Relaxed structures: amorphous Zr63Si29Hf8 oxide

A learned potential made each cell by melting and quenching, and DFT then relaxed it at 0 K.

A cell of the glass, with its volume free (Hf3O68Si10Zr21), relaxed in r2SCAN+rVV10:
102
Lattice="10.9052 0 0 0 10.9052 0 0 0 10.9052" pbc="T T T"
O 0.724 1.051 0.151
Zr 2.642 7.605 0.157
Zr 10.241 2.572 0.311
O 1.458 9.287 0.713
Zr 10.248 7.848 0.766
Zr 7.591 5.384 0.852
Zr 5.773 8.605 1.047
O 3.443 3.532 1.112
O 9.099 9.714 1.15
Si 1.347 10.865 1.139
Si 3.844 1.966 1.242
O 5.878 4.097 1.196
O 0.904 6.527 1.215
O 0.355 3.933 1.332
O 9.263 1.397 1.631
O 5.969 6.6 1.566
O 2.776 0.717 1.678
O 8.816 6.807 1.974
O 3.39 7.228 2.057
Si 0.889 5.189 2.183
O 8.205 4.24 2.335
Zr 4.303 5.268 2.303
Si 9.573 10.837 2.256
O 4.949 1.671 2.431
O 0.326 10.711 2.422
O 4.933 9.423 2.85
O 2.247 4.996 3.037
Zr 6.73 3.192 3.118
O 10.459 8.115 3.174
O 10.751 5.535 3.445
Si 9.589 6.741 3.418
Zr 4.049 0.271 3.646
O 4.974 4.041 3.688
O 9.062 10.595 3.743
Hf 3.641 8.039 3.848
O 2.535 9.828 3.931
O 4.785 6.483 4.146
O 7.527 1.761 4.163
O 1.848 7.379 4.567
Zr 0.619 9.194 4.596
O 8.762 6.601 4.75
O 7.133 4.366 4.831
O 2.771 1.602 4.852
O 0.302 0.263 4.964
Zr 9.161 1.311 5.075
O 0.124 2.664 5.129
O 5.217 0.086 5.187
Si 1.237 1.496 5.337
Zr 1.456 5.462 5.323
O 3.254 4.572 5.491
Zr 5.259 5.071 5.605
O 7.202 9.182 5.734
Zr 8.475 5.094 6.076
O 4.637 8.627 6.092
O 10.501 4.908 6.173
O 9.958 8.767 6.17
Si 5.794 9.865 6.179
O 5.273 3.281 6.536
O 1.506 9.325 6.455
O 8.798 0.162 6.614
Si 8.549 9.469 6.619
O 8.826 2.854 6.711
O 6.821 6.012 6.882
O 1.393 1.511 6.998
Zr 3.474 2.803 6.96
O 1.747 4.07 7.128
O 1.349 6.659 7.054
Zr 10.86 3.209 7.379
O 3.98 6.317 7.356
Si 4.354 7.876 7.585
O 5.872 10.467 7.658
Zr 2.343 10.531 7.812
Zr 0.317 8.261 7.993
O 3.813 1.081 8.12
O 9.616 6.85 8.107
O 8.193 8.977 8.144
O 8.667 4.704 8.36
O 5.698 7.932 8.45
O 3.261 8.767 8.361
Zr 2.303 5.567 8.552
Zr 7.285 6.879 8.708
Hf 8.129 2.68 8.798
O 3.522 3.828 8.754
O 0.875 10.057 8.867
O 0.311 4.714 9.049
O 10.157 2.297 9.077
O 6.121 2.699 9.08
Si 9.858 5.58 9.099
Zr 5.643 0.687 9.304
O 7.825 0.726 9.272
O 1.3 7.173 9.544
O 6.437 5.399 9.864
O 10.017 8.701 9.938
Hf 8.251 9.779 10.056
Zr 4.895 4.016 10.215
O 3.519 5.818 10.412
O 9.383 6.06 10.576
O 7.405 7.967 10.603
O 4.462 1.701 10.695
O 8.449 3.439 10.654
O 6.375 10.316 10.848
O 4.218 8.763 10.884

A cell of the glass, with its volume free (Hf2O66Si10Zr21), relaxed in r2SCAN+rVV10:
99
Lattice="10.7858 0 0 0 10.7858 0 0 0 10.7858" pbc="T T T"
Zr 7.345 1.521 0.105
O 10.743 4.209 0.31
O 2.536 5.247 0.546
Si 1.851 0.86 0.589
O 1.529 7.951 0.753
O 7.525 8.72 0.823
Si 10.18 10.39 0.841
O 9.02 0.656 0.886
O 4.982 8.422 1.01
O 5.45 2.48 1.134
O 8 3.118 1.089
Hf 3.397 7.16 1.166
O 6.279 0.286 1.306
O 2.768 1.947 1.284
Zr 3.752 3.695 1.305
O 0.816 0.041 1.607
O 10.028 8.952 1.616
Zr 8.699 7.281 1.749
Zr 0.548 4.694 2.149
O 4.431 5.698 2.194
O 9.252 5.353 2.255
Si 5.497 1.367 2.43
Zr 6.295 9.259 2.467
O 1.12 6.439 2.811
O 6.991 7.081 2.754
Hf 0.857 8.379 2.819
O 2.912 8.526 2.753
Zr 8.233 3.756 2.917
O 2.247 3.854 2.888
O 4.854 10.764 3.158
O 6.869 1.767 3.367
O 4.545 2.535 3.377
O 10.268 3.356 3.538
O 9.715 7.661 3.632
O 7.838 9.907 3.589
O 6.54 4.506 3.829
Zr 5.456 6.276 3.832
O 5.247 8.38 4.027
Zr 3.561 9.517 4.401
O 2.748 0.753 4.557
Zr 2.899 2.876 4.562
O 1.297 9.265 4.613
Zr 7.987 0.499 4.899
O 10.038 0.99 5.032
O 8.325 2.79 5
O 3.925 5.108 4.954
Si 10.207 2.678 5.075
Zr 5.969 2.864 5.055
O 8.741 5.523 5.079
Si 9.308 7.064 5.087
O 1.104 2.479 5.338
O 3.34 7.576 5.55
O 7.994 7.903 5.636
Zr 1.178 0.37 5.835
O 6.173 0.97 5.855
O 5.645 6.607 6.037
O 10.631 7.09 6.011
O 4.208 2.841 6.123
Si 3.898 6.074 6.306
O 10.117 3.495 6.495
O 2.822 9.869 6.524
Zr 1.532 8.03 6.559
Zr 8.452 4.449 6.742
Si 6.907 7.402 6.743
O 8.055 10.547 6.811
O 6.615 3.649 6.877
O 0.09 9.75 6.941
O 2.46 6.201 7.221
O 4.443 5.091 7.65
O 7.77 6.274 7.599
O 6.433 8.556 7.729
Zr 6.213 0.069 7.904
O 1.582 1.098 7.868
O 4.345 1.112 8.015
Zr 4.973 3.053 8.119
Zr 9.351 10.084 8.245
O 9.811 1.302 8.492
O 9.383 7.949 8.592
O 1.809 8.519 8.579
Zr 3.048 10.362 8.578
O 0.712 3.493 8.698
Si 0.496 1.875 8.826
O 9.298 5.022 8.855
O 6.556 1.948 8.994
O 4.86 9.729 9.085
Zr 3.055 5.505 9.189
Si 8.587 6.585 9.187
O 0.933 5.965 9.303
O 7.488 10.314 9.445
Si 10.77 4.657 9.57
O 3.998 3.723 9.822
O 7.136 6.695 9.927
Zr 0.418 7.923 9.937
O 4.055 6.987 9.973
Zr 6.145 8.438 10.098
O 10.491 9.891 10.089
O 0.812 1.606 10.384
O 2.663 10.576 10.512
O 9.549 6.758 10.663

A cell of the glass, with its volume free (Hf3O66Si9Zr21), relaxed in r2SCAN+rVV10:
99
Lattice="10.7261 0 0 0 10.7261 0 0 0 10.7261" pbc="T T T"
O 10.596 0.432 0.201
Hf 6.646 0.579 0.191
Zr 2.75 5.993 0.239
Si 1.205 3.156 0.394
Zr 9.052 3.697 0.474
Zr 4.325 2.794 0.726
O 4.712 4.93 0.732
O 0.882 6.706 0.676
Si 6.099 5.742 0.769
Si 10.026 6.49 0.895
O 9.173 7.925 1.086
O 2.385 4.066 1.155
O 7.246 4.845 1.449
O 6.17 2.157 1.475
O 0.101 2.828 1.543
O 5.946 7.142 1.645
O 4.182 9.211 1.604
Hf 9.493 10.004 1.825
Zr 2.413 10.484 1.988
O 7.395 10.519 2.005
O 9.692 5.402 2.05
O 0.694 9.426 2.14
O 3.556 1.566 2.211
O 3.453 6.715 2.445
Si 4.666 7.853 2.432
O 8.622 2.996 2.506
O 1.437 1.214 3.137
O 9.421 0.726 3.192
Zr 7.367 1.51 3.209
Si 2.758 2.267 3.533
Zr 10.488 2.463 3.532
Zr 8.027 4.827 3.456
O 4.013 3.503 3.696
O 9.488 8.766 3.672
O 2.717 9.514 3.748
O 1.637 3.517 3.813
Zr 2.809 5.275 3.824
O 5.15 8.331 3.858
Zr 0.902 8.507 4.04
O 5.61 1.026 4.053
O 6.724 3.463 4.27
O 1.029 6.453 4.348
O 7.597 6.521 4.31
O 9.671 4.186 4.621
Zr 4.622 10.029 4.874
O 3.203 1.502 4.966
Zr 8.151 8.264 5.097
Zr 5.187 2.64 5.358
O 0.253 1.883 5.513
O 3.596 5.643 5.466
O 6.616 9.531 5.499
O 8.214 1.52 5.609
O 0.55 9.083 5.815
Hf 10.62 5.517 5.929
O 3.541 9.345 6.317
O 5.271 0.727 6.462
O 1.317 4.19 6.523
O 9.214 6.946 6.459
Zr 2.007 2.222 6.611
O 8.804 9.485 6.699
Zr 7.367 0.22 6.898
Zr 9.631 2.437 6.91
O 3.823 3.225 6.927
O 6.408 2.687 7.29
O 9.434 4.448 7.312
O 0.92 6.62 7.342
Zr 2.775 5.499 7.399
Zr 10.487 8.514 7.541
O 6.51 5.248 7.709
O 3.619 7.214 7.785
Si 3.282 8.773 7.785
O 2.866 0.929 7.967
O 0.556 1.85 8.055
O 8.824 1.165 8.263
O 1.749 9.117 8.283
Zr 4.787 1.415 8.365
Zr 8.321 5.804 8.408
Si 6.428 3.812 8.471
O 6.519 0.422 8.803
O 8.556 7.821 8.82
O 4.253 9.557 8.847
O 10.342 10.12 8.839
Zr 1.442 0.278 9.309
O 2.733 4.977 9.311
O 5.21 3.26 9.425
O 7.785 3.916 9.394
Si 9.345 0.49 9.745
O 0.095 3.77 10.111
O 6.646 6.351 10.084
O 9.276 5.792 10.331
O 4.674 1.026 10.459
O 2.177 1.98 10.549
O 3.804 7.572 10.482
Zr 7.549 8.128 10.496
Si 4.177 9.162 10.505
O 8.382 10.041 10.454
O 5.887 9.319 10.638
O 8.458 1.701 10.66
O 2.675 10.009 10.709

A cell of the glass, with its volume free (Hf3O68Si10Zr21), relaxed in r2SCAN+rVV10:
102
Lattice="11.0013 0 0 0 11.0013 0 0 0 11.0013" pbc="T T T"
O 6.56 3.216 0.041
Zr 3.113 4.895 0.003
O 4.256 6.897 0.002
O 8.779 0.084 0.21
O 9.065 8.517 0.236
O 3.955 2.802 0.297
O 3.157 9.724 0.436
Si 10.383 7.573 0.511
Si 6.381 4.774 0.758
Zr 5.183 10.121 0.85
O 9.351 3.422 0.892
Zr 0.563 2.733 1.164
O 2.324 6.451 1.236
O 4.883 4.89 1.427
O 0.186 10.363 1.447
O 2.041 1.43 1.619
O 2.135 3.924 1.752
O 7.498 4.958 1.926
Zr 8.756 9.892 1.882
O 10.474 7.569 2.138
O 5.158 8.31 2.098
Zr 2.119 10.441 2.115
O 6.861 10.661 2.076
Si 8.884 4.187 2.256
O 4.211 0.329 2.381
Zr 3.576 2.739 2.468
Zr 3.713 6.702 2.728
O 10.638 2.093 2.798
O 10.134 5.085 2.789
O 2.44 8.529 2.816
O 7.87 8.401 3.005
Si 6.273 8.222 3.293
Si 10.564 6.529 3.443
O 5.45 2.564 3.499
O 8.423 3.203 3.464
O 3.514 4.795 3.712
O 9.427 10.51 3.65
Zr 5.724 0.348 3.829
O 5.899 6.728 3.826
O 1.028 6.639 4.136
O 2.003 10.591 4.21
Hf 9.556 1.483 4.282
O 2.483 2.3 4.301
O 5.853 9.408 4.316
O 9.523 7.043 4.55
O 7.455 1.138 4.681
O 3.553 7.341 4.731
Hf 6.838 3.184 4.794
Hf 1.851 8.449 4.784
Zr 9.104 8.95 5.027
Si 1.873 0.99 5.078
O 4.395 0.577 5.257
O 0.238 1.071 5.297
Zr 2.61 4.231 5.436
O 6.083 4.767 5.674
O 0.039 9.09 5.663
Zr 5.219 6.632 5.772
O 8.922 2.786 5.923
O 0.749 3.953 6.016
O 7.418 8.296 5.962
O 9.127 10.717 6.333
O 3.714 5.514 6.596
O 2.214 0.765 6.651
O 6.279 2.427 6.666
O 3.66 3.047 6.732
O 4.942 8.608 6.722
O 2.349 8.972 6.723
Si 6.478 9.194 6.916
O 6.421 10.798 6.903
Zr 4.411 1.125 7.111
Zr 7.987 1.235 7.141
Zr 0.263 10.676 7.198
Zr 10.367 3.36 7.302
Zr 5.113 4.224 7.655
O 5.943 6.202 7.739
Si 3.635 9.121 7.659
O 10.477 1.439 7.817
O 4.049 10.539 8.259
O 6.908 8.642 8.388
O 10.64 4.968 8.47
O 8.584 2.988 8.608
O 9.826 9.798 8.844
O 5.087 2.385 8.869
O 3.731 8.069 8.89
O 1.303 10.506 8.964
O 7.723 0.653 9.073
O 4.422 4.896 9.429
O 1.801 6.21 9.63
Zr 5.67 7.076 9.557
Zr 7.986 9.75 9.709
Si 0.416 5.354 9.8
Zr 8.68 2.111 10.345
Zr 10.994 10.56 10.377
Si 5.244 2.278 10.471
O 1.095 4.044 10.503
O 10.696 1.634 10.569
O 6.783 5.842 10.625
Zr 2.569 7.907 10.598
O 6.34 8.914 10.723
O 5.614 0.767 10.834
O 10.379 6.111 10.836
O 0.576 8.418 10.802

A cell of the glass, with its volume free (Hf2O66Si10Zr21), relaxed in r2SCAN+rVV10:
99
Lattice="10.7172 0 0 0 10.7172 0 0 0 10.7172" pbc="T T T"
O 0.427 5.247 0.179
O 5.567 3.922 0.29
O 1.935 10.542 0.301
Zr 8.366 9.979 0.46
O 8.46 3.857 0.574
O 4.254 9.203 0.594
Zr 5.761 7.95 0.686
O 7.205 1.079 0.766
O 2.576 2.847 0.82
O 9.747 0.725 0.858
O 4.248 6.232 0.947
Zr 0.879 1.505 1.218
O 4.675 1.373 1.474
Zr 6.838 4.866 1.495
Zr 9.994 4.652 1.738
O 9.345 8.626 1.701
O 6.792 9.447 1.69
O 2.268 7.74 1.984
Zr 2.944 9.65 2.011
O 10.71 2.993 2.149
Si 3.202 6.445 2.18
O 6.448 6.817 2.364
Zr 6.126 0.464 2.58
O 2.441 5.04 2.627
O 5.521 3.766 2.716
O 2.213 0.884 2.785
Hf 3.609 2.697 2.752
O 8.25 4.737 2.987
O 4.651 9.824 3.195
Si 9.279 8.558 3.342
O 4.117 6.752 3.499
O 0.008 5.275 3.629
Si 5.705 6.863 3.788
O 8.453 9.911 3.795
O 7.428 1.486 3.91
Si 1.469 4.661 3.942
O 4.877 1.559 3.99
O 1.809 3.049 3.981
O 8.573 7.281 4.019
O 0.052 8.52 4.016
O 10.163 1.157 4.098
O 2.397 9.364 4.398
Si 8.707 0.625 4.564
Zr 6.119 3.184 4.602
O 4.133 3.885 4.813
O 6.22 5.622 4.752
O 5.809 8.084 4.844
Zr 8.771 5.491 4.91
Zr 1.226 1.256 5.034
Si 1.075 8.846 5.236
Zr 4.258 9.77 5.244
O 1.982 5.209 5.357
O 7.866 3.661 5.541
O 3.045 0.719 5.925
Si 3.27 4.483 6.048
O 0.46 10.167 6.006
O 8.575 0.453 6.159
O 10.145 4.775 6.186
O 1.485 7.77 6.356
O 0.517 2.34 6.541
Hf 5.738 6.755 6.52
O 5.754 2.825 6.686
O 7.828 6.091 6.726
O 4.154 8.314 6.743
O 3.923 5.772 6.834
O 5.291 10.635 6.758
O 2.904 3.316 7.093
Si 10.528 3.623 7.204
Zr 4.194 1.627 7.426
Zr 7.364 3.808 7.523
O 6.601 8.233 7.493
Zr 9.64 10.213 7.645
Zr 2.623 7.29 7.988
O 9.257 3.04 8.066
O 6.168 5.355 8.198
O 9.189 8.413 8.173
O 0.681 4.416 8.388
Zr 5.149 9.321 8.441
Zr 7.848 7.085 8.722
O 2.936 9.339 8.734
O 2.53 1.26 8.82
O 0.492 10.337 8.839
O 0.911 7.062 8.968
O 5.045 0.532 9.133
O 4.306 3.095 9.145
O 9.269 5.747 9.147
O 7.121 2.644 9.197
O 4.6 7.357 9.159
O 8.614 0.289 9.263
O 2.834 5.28 9.313
Si 0.147 5.716 9.372
Si 1.98 10.517 9.353
Zr 2.21 3.287 9.497
Zr 4.764 5.282 9.709
O 6.965 8.801 9.932
Zr 8.976 2.155 10.079
O 0.359 2.392 10.096
Zr 5.583 1.972 10.408
O 6.768 6.252 10.581

A cell of the glass, with its volume free (Hf3O66Si9Zr21), relaxed in r2SCAN+rVV10:
99
Lattice="10.724 0 0 0 10.724 0 0 0 10.724" pbc="T T T"
O 10.14 3.447 0.143
O 7.589 8.557 0.211
O 5.051 9.159 0.291
Zr 10.556 1.499 0.37
Hf 3.075 9.621 0.531
O 2.854 7.485 0.631
O 7.144 3.167 0.67
O 0.926 10.094 0.825
Zr 8.681 4.699 1.139
Zr 5.978 7.435 1.072
O 6.85 0.179 1.365
Hf 1.278 4.033 1.352
Si 8.443 10.601 1.374
O 3.649 0.344 1.905
O 9.004 1.341 1.858
O 7.509 6.276 1.937
O 0.742 2.143 2.062
O 3.044 3.304 2.101
O 10.388 5.173 2.051
O 2.131 5.703 2.166
O 4.568 6.266 2.168
Si 0.259 9.443 2.218
O 9.322 9.471 2.175
Si 3.101 7.046 2.301
O 3.405 8.673 2.492
Zr 6.887 2.157 2.629
O 0.702 7.942 2.556
O 5.559 3.51 2.969
O 6.23 8.408 3.034
Zr 2.459 1.501 3.067
O 8.264 3.81 3.079
O 0.845 10.485 3.289
Zr 3.919 4.499 3.5
Hf 4.689 9.817 3.584
Zr 0.544 6.247 3.656
O 5.799 0.773 3.779
Zr 7.367 6.924 3.888
O 1.381 4.233 4.019
O 2.813 6.797 4.087
O 9.311 6.332 4.283
O 3.569 2.596 4.474
O 5.841 5.818 4.517
O 3.077 10.651 4.484
Si 8.411 3.575 4.693
O 1.141 1.704 4.796
O 7.613 2.167 4.751
Si 0.771 3.229 5.139
O 9.921 3.534 5.237
O 10.478 8.921 5.285
Zr 1.19 10.312 5.287
O 5.242 9.49 5.519
O 7.829 4.706 5.728
O 0.69 6.252 5.742
Zr 6.095 1.027 5.789
O 3.764 4.808 5.811
O 7.783 7.879 5.755
Zr 2.712 6.714 6.202
O 10.121 0.551 6.4
O 5.587 3.07 6.432
Zr 5.819 5.099 6.373
O 2.419 8.785 6.43
Zr 3.501 2.757 6.483
Zr 9.502 6.067 6.51
O 7.422 10.527 6.463
O 1.438 3.446 6.617
Zr 9.126 9.398 6.639
O 4.738 6.973 6.85
O 4.32 0.935 6.888
Zr 6.167 8.415 6.973
O 1.705 0.53 7.324
Si 0.151 0.628 7.837
O 7.06 6.196 7.754
O 9.64 7.616 7.753
Zr 3.311 10.02 7.822
O 10.113 4.777 7.896
O 2.084 5.982 7.994
O 7.645 9.033 8.442
O 5.197 9.536 8.39
O 3.051 2.98 8.52
O 10.342 9.938 8.453
Zr 0.925 3.878 8.668
O 10.71 1.859 8.852
O 6.406 4.048 9.024
Si 6.91 5.605 9.277
O 2.509 8.878 9.302
O 6.582 1.365 9.437
O 3.389 0.503 9.745
Zr 1.753 6.97 9.733
Zr 9.276 8.531 9.68
Si 3.288 2.129 9.903
Zr 6.499 10.114 9.908
Si 6.213 2.801 10.082
O 8.295 5.661 10.104
O 5.764 6.398 10.087
O 1.555 4.984 10.285
O 10.699 7.422 10.383
O 9.033 10.604 10.544
O 1.837 2.421 10.594
O 4.651 2.715 10.567
